Relaxed structures from a DFT study of In on Si's site at the 30° Shockley partial in Si (Fd-3m)

They can include metastable forms and reference structures, such as a clean host or a free molecule. Learned potentials proposed many of the starting structures, and made any amorphous part.

The defect in the perfect supercell (InSi575, charge -1), relaxed in r2SCAN:
576
Lattice="20.0042 -18.8602 0 20.0042 18.8602 0 0 0 15.3993" pbc="T T T"
Si 20.004 -16.503 0.001
Si 22.226 -15.718 0.001
Si 15.559 -13.357 0.001
Si 22.225 -13.36 0.001
Si 17.781 -12.572 0
Si 24.447 -12.576 0.001
Si 11.113 -10.215 0
Si 17.781 -10.215 0
Si 24.448 -10.217 0.002
Si 13.336 -9.429 0
Si 20.004 -9.431 0
Si 26.669 -9.431 -0.001
Si 13.336 -7.072 0
Si 20.002 -7.073 0
Si 26.64 -7.07 0.022
Si 8.892 -6.285 0
Si 15.558 -6.287 0
Si 22.223 -6.288 0.001
Si 28.851 -6.297 0.008
Si 8.891 -3.928 0
Si 15.559 -3.93 0
Si 22.227 -3.93 0
Si 4.444 -3.143 0
Si 11.114 -3.142 0
Si 17.782 -3.145 0
Si 24.451 -3.145 0
Si 31.113 -3.098 0.008
Si 4.445 -0.786 0
Si 11.114 -0.785 0
Si 17.783 -0.788 0
Si 24.451 -0.787 0
Si 31.104 -0.756 0.022
Si 37.786 -0.787 0
Si -0.001 -0.001 0.001
Si 6.668 0 0
Si 13.337 0.001 0
Si 20.005 -0.001 0
Si 26.674 0 0
Si 33.339 0.004 -0.001
Si 6.668 2.357 0
Si 13.337 2.358 -0.001
Si 20.005 2.356 0
Si 26.673 2.358 0
Si 33.34 2.36 0.002
Si 8.891 3.143 0.001
Si 15.561 3.141 -0.001
Si 22.228 3.143 0
Si 28.894 3.149 0
Si 35.563 3.147 0.001
Si 8.892 5.5 -0.001
Si 15.56 5.498 -0.001
Si 22.227 5.501 0
Si 28.894 5.505 0
Si 11.114 6.294 0
Si 17.782 6.287 0
Si 24.45 6.287 0
Si 31.117 6.288 0
Si 17.781 8.644 0
Si 24.45 8.645 0
Si 13.357 9.405 0.032
Si 20.004 9.43 0
Si 26.672 9.432 0
Si 20.007 11.788 -0.001
Si 26.674 11.789 0
Si 15.589 12.562 0.032
Si 22.229 12.573 -0.001
Si 22.226 14.931 0
Si 17.774 15.713 0
Si 13.414 11.733 0.123
Si 18.891 -15.718 1.925
Si 18.891 -13.36 1.926
Si 25.562 -13.359 1.925
Si 14.447 -12.571 1.926
Si 21.113 -12.575 1.926
Si 14.447 -10.215 1.925
Si 21.113 -10.218 1.926
Si 27.785 -10.214 1.923
Si 10.002 -9.429 1.924
Si 16.669 -9.43 1.925
Si 23.334 -9.432 1.926
Si 10.003 -7.072 1.924
Si 16.668 -7.073 1.925
Si 23.319 -7.074 1.934
Si 30.011 -7.071 1.915
Si 12.225 -6.286 1.924
Si 18.891 -6.288 1.925
Si 25.533 -6.288 1.938
Si 5.557 -3.928 1.924
Si 12.225 -3.929 1.924
Si 18.893 -3.932 1.924
Si 25.561 -3.929 1.926
Si 32.229 -3.934 1.915
Si 7.78 -3.143 1.925
Si 14.448 -3.143 1.924
Si 21.116 -3.145 1.925
Si 27.787 -3.146 1.92
Si 34.45 -3.146 1.923
Si 1.113 -0.785 1.925
Si 7.78 -0.786 1.925
Si 14.448 -0.786 1.924
Si 21.117 -0.787 1.925
Si 27.783 -0.786 1.926
Si 34.45 -0.787 1.923
Si 3.335 0.001 1.926
Si 10.002 -0.001 1.925
Si 16.672 -0.002 1.924
Si 23.339 -0.001 1.924
Si 29.998 0.027 1.938
Si 36.673 -0.001 1.924
Si 3.335 2.358 1.925
Si 10.003 2.356 1.925
Si 16.672 2.354 1.924
Si 23.339 2.357 1.924
Si 30 2.376 1.934
Si 36.673 2.356 1.925
Si 5.557 3.144 1.925
Si 12.225 3.143 1.925
Si 18.894 3.142 1.925
Si 25.561 3.144 1.925
Si 32.228 3.148 1.926
Si 12.226 5.5 1.924
Si 18.894 5.5 1.925
Si 25.561 5.501 1.924
Si 32.228 5.504 1.926
Si 7.78 6.288 1.924
Si 14.459 6.261 1.94
Si 21.116 6.287 1.925
Si 27.783 6.29 1.925
Si 14.459 8.608 1.939
Si 21.117 8.644 1.925
Si 27.784 8.647 1.924
Si 10.004 9.432 1.923
Si 16.673 9.428 1.929
Si 23.339 9.43 1.925
Si 16.708 11.79 1.939
Si 23.341 11.788 1.924
Si 18.921 12.572 1.94
Si 25.563 12.575 1.924
Si 18.895 14.93 1.924
Si 21.116 15.717 1.925
Si 32.244 -6.298 1.953
Si 20.004 -16.504 3.85
Si 22.226 -15.717 3.85
Si 22.227 -13.359 3.85
Si 24.45 -12.573 3.85
Si 11.113 -10.214 3.85
Si 24.45 -10.215 3.85
Si 13.335 -9.429 3.85
Si 26.673 -9.429 3.849
Si 13.334 -7.072 3.849
Si 26.671 -7.071 3.849
Si 8.893 -6.285 3.849
Si 15.556 -6.287 3.849
Si 28.898 -6.29 3.843
Si 8.892 -3.928 3.85
Si 15.558 -3.93 3.849
Si 28.897 -3.931 3.847
Si 35.562 -3.931 3.849
Si 11.114 -3.143 3.85
Si 17.782 -3.147 3.849
Si 31.121 -3.145 3.843
Si 11.114 -0.786 3.85
Si 17.783 -0.791 3.848
Si 31.115 -0.785 3.849
Si 37.785 -0.788 3.849
Si -0.001 -0.001 3.85
Si 13.337 -0.001 3.85
Si 20.005 -0.002 3.849
Si 33.339 -0.001 3.849
Si 6.67 2.359 3.85
Si 13.338 2.356 3.85
Si 20.006 2.356 3.849
Si 33.339 2.357 3.85
Si 8.892 3.145 3.85
Si 22.228 3.143 3.849
Si 35.562 3.142 3.85
Si 8.893 5.502 3.849
Si 22.228 5.5 3.849
Si 11.116 6.288 3.85
Si 24.45 6.287 3.849
Si 11.116 8.646 3.849
Si 24.451 8.645 3.849
Si 13.341 9.428 3.849
Si 26.673 9.434 3.848
Si 26.676 11.79 3.847
Si 15.563 12.57 3.85
Si 17.781 15.715 3.85
Si 15.557 -13.36 3.85
Si 17.779 -12.574 3.85
Si 17.779 -10.217 3.85
Si 20.001 -9.431 3.851
Si 19.995 -7.074 3.854
Si 22.214 -6.288 3.856
Si 22.226 -3.93 3.851
Si 4.447 -3.142 3.85
Si 24.45 -3.143 3.85
Si 4.447 -0.785 3.85
Si 24.448 -0.786 3.851
Si 6.669 0.001 3.85
Si 26.672 0 3.85
Si 26.671 2.358 3.851
Si 15.565 3.129 3.855
Si 28.89 3.156 3.856
Si 15.567 5.482 3.859
Si 28.892 5.51 3.853
Si 17.785 6.283 3.852
Si 31.116 6.29 3.85
Si 17.785 8.642 3.851
Si 20.009 9.428 3.852
Si 13.334 11.789 3.868
Si 20.025 11.787 3.859
Si 22.242 12.574 3.855
Si 22.229 14.932 3.85
Si 18.892 -15.718 5.775
Si 18.892 -13.36 5.775
Si 25.562 -13.358 5.775
Si 14.446 -12.574 5.775
Si 21.115 -12.574 5.775
Si 14.445 -10.216 5.775
Si 21.115 -10.217 5.775
Si 27.785 -10.214 5.775
Si 10.002 -9.427 5.775
Si 16.667 -9.431 5.775
Si 23.337 -9.431 5.775
Si 10.003 -7.071 5.775
Si 16.663 -7.073 5.775
Si 23.336 -7.073 5.775
Si 30.006 -7.07 5.775
Si 12.225 -6.286 5.775
Si 18.882 -6.288 5.775
Si 25.561 -6.288 5.775
Si 32.232 -6.289 5.775
Si 5.559 -3.927 5.775
Si 12.225 -3.929 5.775
Si 18.892 -3.931 5.775
Si 25.562 -3.93 5.775
Si 32.227 -3.929 5.775
Si 7.781 -3.142 5.775
Si 14.447 -3.144 5.775
Si 21.114 -3.144 5.775
Si 27.787 -3.146 5.775
Si 34.451 -3.146 5.775
Si 1.112 -0.786 5.775
Si 7.781 -0.785 5.775
Si 14.448 -0.788 5.775
Si 21.115 -0.786 5.775
Si 27.784 -0.788 5.775
Si 34.45 -0.788 5.775
Si 3.334 0.001 5.775
Si 10.004 0.001 5.775
Si 16.674 -0.011 5.775
Si 23.337 0.001 5.775
Si 30.007 0 5.775
Si 36.673 -0.002 5.775
Si 16.677 2.342 5.775
Si 3.335 2.358 5.775
Si 10.004 2.358 5.775
Si 23.337 2.358 5.775
Si 30.004 2.359 5.775
Si 36.673 2.356 5.775
Si 5.557 3.144 5.775
Si 12.227 3.143 5.775
Si 18.896 3.139 5.775
Si 25.56 3.144 5.775
Si 32.228 3.144 5.775
Si 12.227 5.5 5.775
Si 18.898 5.497 5.775
Si 25.56 5.502 5.775
Si 32.227 5.501 5.775
Si 7.781 6.288 5.775
Si 14.452 6.282 5.775
Si 21.119 6.284 5.775
Si 27.78 6.297 5.775
Si 14.448 8.64 5.775
Si 21.121 8.642 5.775
Si 27.782 8.652 5.775
Si 10.005 9.431 5.775
Si 16.672 9.429 5.775
Si 23.343 9.43 5.775
Si 16.674 11.789 5.775
Si 23.355 11.788 5.775
Si 18.899 12.572 5.775
Si 25.572 12.576 5.775
Si 18.894 14.93 5.775
Si 21.116 15.716 5.775
Si 20.004 -16.503 7.7
Si 22.226 -15.717 7.7
Si 15.557 -13.36 7.699
Si 22.227 -13.36 7.699
Si 17.779 -12.574 7.699
Si 24.45 -12.573 7.7
Si 11.113 -10.214 7.699
Si 17.779 -10.217 7.699
Si 24.45 -10.215 7.699
Si 13.335 -9.429 7.7
Si 20.001 -9.431 7.699
Si 26.673 -9.429 7.7
Si 13.334 -7.072 7.7
Si 19.995 -7.074 7.696
Si 26.671 -7.071 7.701
Si 8.894 -6.285 7.701
Si 15.556 -6.287 7.701
Si 22.214 -6.288 7.693
Si 28.898 -6.29 7.706
Si 8.892 -3.928 7.7
Si 15.558 -3.93 7.7
Si 22.226 -3.93 7.699
Si 28.897 -3.931 7.702
Si 35.562 -3.931 7.701
Si 4.447 -3.142 7.7
Si 11.114 -3.143 7.7
Si 17.782 -3.147 7.701
Si 24.45 -3.143 7.699
Si 31.121 -3.145 7.706
Si 4.447 -0.785 7.699
Si 11.114 -0.786 7.7
Si 17.783 -0.791 7.702
Si 24.448 -0.786 7.698
Si 31.115 -0.785 7.7
Si 37.785 -0.787 7.7
Si -0.001 -0.001 7.7
Si 6.669 0.001 7.699
Si 13.337 -0.001 7.7
Si 20.005 -0.002 7.7
Si 26.672 0 7.699
Si 33.339 -0.001 7.7
Si 6.67 2.359 7.7
Si 13.338 2.356 7.7
Si 20.006 2.356 7.701
Si 26.671 2.358 7.699
Si 33.339 2.357 7.7
Si 8.892 3.145 7.7
Si 15.565 3.129 7.694
Si 22.228 3.143 7.701
Si 35.561 3.143 7.7
Si 28.89 3.156 7.693
Si 8.893 5.502 7.7
Si 15.567 5.482 7.691
Si 22.228 5.5 7.701
Si 28.892 5.51 7.696
Si 11.116 6.288 7.7
Si 17.785 6.283 7.698
Si 24.45 6.287 7.7
Si 31.116 6.29 7.699
Si 11.116 8.646 7.701
Si 17.785 8.642 7.699
Si 24.451 8.645 7.7
Si 13.341 9.428 7.7
Si 20.009 9.428 7.698
Si 26.673 9.434 7.701
Si 13.334 11.789 7.681
Si 20.025 11.787 7.69
Si 26.677 11.79 7.702
Si 15.563 12.57 7.7
Si 22.242 12.574 7.694
Si 22.229 14.932 7.699
Si 17.781 15.715 7.7
Si 18.891 -15.718 9.624
Si 18.891 -13.36 9.624
Si 25.562 -13.359 9.624
Si 14.447 -12.571 9.624
Si 21.113 -12.575 9.624
Si 14.447 -10.215 9.624
Si 21.113 -10.218 9.623
Si 27.785 -10.214 9.626
Si 10.002 -9.429 9.625
Si 16.669 -9.43 9.624
Si 23.334 -9.432 9.623
Si 10.003 -7.072 9.626
Si 16.668 -7.073 9.624
Si 23.318 -7.074 9.615
Si 30.011 -7.071 9.634
Si 12.225 -6.286 9.626
Si 18.891 -6.288 9.624
Si 25.533 -6.288 9.611
Si 32.244 -6.297 9.596
Si 5.557 -3.928 9.625
Si 12.225 -3.929 9.625
Si 18.893 -3.932 9.625
Si 25.561 -3.929 9.623
Si 32.229 -3.934 9.634
Si 7.78 -3.143 9.625
Si 14.448 -3.143 9.625
Si 21.116 -3.145 9.625
Si 27.787 -3.146 9.63
Si 34.45 -3.146 9.626
Si 1.113 -0.785 9.624
Si 7.78 -0.786 9.624
Si 14.448 -0.786 9.625
Si 21.117 -0.787 9.625
Si 27.783 -0.786 9.623
Si 34.45 -0.787 9.626
Si 3.335 0.001 9.624
Si 10.002 -0.001 9.624
Si 16.672 -0.002 9.625
Si 23.339 -0.001 9.625
Si 29.997 0.027 9.611
Si 36.673 -0.001 9.625
Si 3.335 2.358 9.624
Si 10.003 2.356 9.624
Si 16.672 2.354 9.625
Si 23.339 2.357 9.625
Si 30 2.377 9.615
Si 36.673 2.356 9.624
Si 5.557 3.144 9.624
Si 12.225 3.143 9.624
Si 18.894 3.142 9.625
Si 25.561 3.144 9.625
Si 32.228 3.148 9.623
Si 12.226 5.5 9.625
Si 18.894 5.5 9.625
Si 25.561 5.501 9.625
Si 32.228 5.504 9.624
Si 7.78 6.288 9.625
Si 14.459 6.261 9.61
Si 21.116 6.287 9.625
Si 27.783 6.29 9.625
Si 14.458 8.608 9.61
Si 21.117 8.644 9.625
Si 27.784 8.647 9.625
Si 10.004 9.432 9.626
Si 16.673 9.428 9.621
Si 23.339 9.43 9.625
Si 16.708 11.79 9.61
Si 23.341 11.788 9.625
Si 18.92 12.572 9.61
Si 25.563 12.575 9.626
Si 18.895 14.93 9.625
Si 21.116 15.717 9.624
Si 13.414 11.733 11.427
Si 20.004 -16.503 11.549
Si 22.226 -15.718 11.549
Si 15.559 -13.357 11.549
Si 22.225 -13.361 11.548
Si 17.781 -12.572 11.549
Si 24.447 -12.576 11.549
Si 11.113 -10.215 11.55
Si 17.781 -10.215 11.549
Si 24.448 -10.217 11.548
Si 13.336 -9.429 11.55
Si 20.004 -9.431 11.549
Si 13.336 -7.072 11.55
Si 20.001 -7.073 11.55
Si 26.639 -7.07 11.527
Si 8.892 -6.285 11.55
Si 15.558 -6.287 11.55
Si 22.223 -6.288 11.549
Si 28.851 -6.297 11.541
Si 8.891 -3.928 11.55
Si 15.559 -3.93 11.55
Si 22.227 -3.93 11.549
Si 4.444 -3.143 11.55
Si 11.114 -3.142 11.55
Si 17.782 -3.145 11.55
Si 24.451 -3.145 11.55
Si 31.113 -3.098 11.541
Si 4.445 -0.786 11.549
Si 11.114 -0.785 11.55
Si 17.783 -0.788 11.55
Si 24.451 -0.787 11.549
Si 31.104 -0.755 11.527
Si 37.786 -0.787 11.55
Si -0.001 -0.001 11.548
Si 6.668 0 11.549
Si 13.337 0.001 11.55
Si 20.005 -0.001 11.55
Si 26.674 0 11.55
Si 6.668 2.357 11.549
Si 20.005 2.356 11.55
Si 26.672 2.358 11.549
Si 33.341 2.36 11.548
Si 8.891 3.143 11.549
Si 22.228 3.143 11.55
Si 28.894 3.149 11.549
Si 35.563 3.147 11.549
Si 22.227 5.501 11.55
Si 28.894 5.505 11.55
Si 11.114 6.294 11.549
Si 17.782 6.287 11.549
Si 24.45 6.287 11.55
Si 31.117 6.288 11.55
Si 17.781 8.644 11.549
Si 24.45 8.645 11.55
Si 13.357 9.405 11.518
Si 20.004 9.43 11.549
Si 26.672 9.432 11.55
Si 26.674 11.789 11.55
Si 15.589 12.562 11.518
Si 22.226 14.931 11.55
Si 17.774 15.713 11.549
Si 26.668 -9.431 11.55
Si 28.902 -3.934 11.553
Si 35.556 -3.935 11.553
Si 33.339 0.005 11.55
Si 13.337 2.358 11.55
Si 15.561 3.141 11.551
Si 8.891 5.5 11.55
Si 15.56 5.498 11.55
Si 11.116 8.653 11.553
Si 20.007 11.788 11.55
Si 22.229 12.573 11.55
Si 18.9 -15.706 13.474
Si 18.897 -13.352 13.474
Si 25.548 -13.376 13.474
Si 14.447 -12.573 13.474
Si 21.118 -12.57 13.474
Si 27.765 -10.25 13.474
Si 14.447 -10.216 13.474
Si 21.117 -10.214 13.474
Si 29.968 -9.454 13.474
Si 10.002 -9.429 13.474
Si 16.669 -9.43 13.474
Si 23.339 -9.429 13.474
Si 10.003 -7.072 13.474
Si 16.669 -7.073 13.474
Si 23.336 -7.071 13.474
Si 29.854 -7.126 13.474
Si 12.225 -6.286 13.474
Si 18.89 -6.288 13.474
Si 25.557 -6.289 13.474
In 32.227 -6.287 13.475
Si 5.557 -3.928 13.474
Si 12.225 -3.929 13.474
Si 18.893 -3.931 13.474
Si 25.563 -3.93 13.474
Si 32.228 -3.769 13.474
Si 7.779 -3.142 13.474
Si 14.448 -3.143 13.474
Si 21.116 -3.145 13.474
Si 27.786 -3.145 13.474
Si 34.461 -3.1 13.474
Si 1.108 -0.79 13.474
Si 7.78 -0.785 13.474
Si 14.448 -0.786 13.474
Si 21.117 -0.787 13.474
Si 27.785 -0.786 13.474
Si 34.477 -0.757 13.474
Si 3.329 -0.005 13.474
Si 10.003 0.002 13.474
Si 16.672 -0.003 13.474
Si 23.34 -0.001 13.474
Si 30.007 0.006 13.474
Si 36.69 0.025 13.474
Si 3.328 2.35 13.474
Si 10.003 2.359 13.474
Si 16.672 2.354 13.474
Si 23.339 2.357 13.474
Si 30.004 2.361 13.474
Si 36.685 2.375 13.474
Si 5.549 3.132 13.474
Si 12.226 3.147 13.474
Si 18.894 3.143 13.474
Si 25.562 3.144 13.474
Si 32.229 3.144 13.474
Si 12.226 5.505 13.474
Si 18.893 5.5 13.474
Si 25.561 5.501 13.474
Si 32.229 5.501 13.474
Si 7.761 6.263 13.475
Si 14.449 6.292 13.474
Si 21.116 6.287 13.474
Si 27.783 6.29 13.474
Si 21.116 8.645 13.474
Si 27.783 8.647 13.474
Si 14.444 8.65 13.474
Si 16.669 9.43 13.475
Si 23.338 9.431 13.474
Si 16.663 11.788 13.474
Si 23.342 11.788 13.474
Si 18.887 12.569 13.474
Si 25.563 12.575 13.475
Si 18.888 14.928 13.474
Si 21.111 15.713 13.474
Si 28.902 -3.934 15.395
Si 35.556 -3.935 15.395
Si 11.116 8.653 15.395
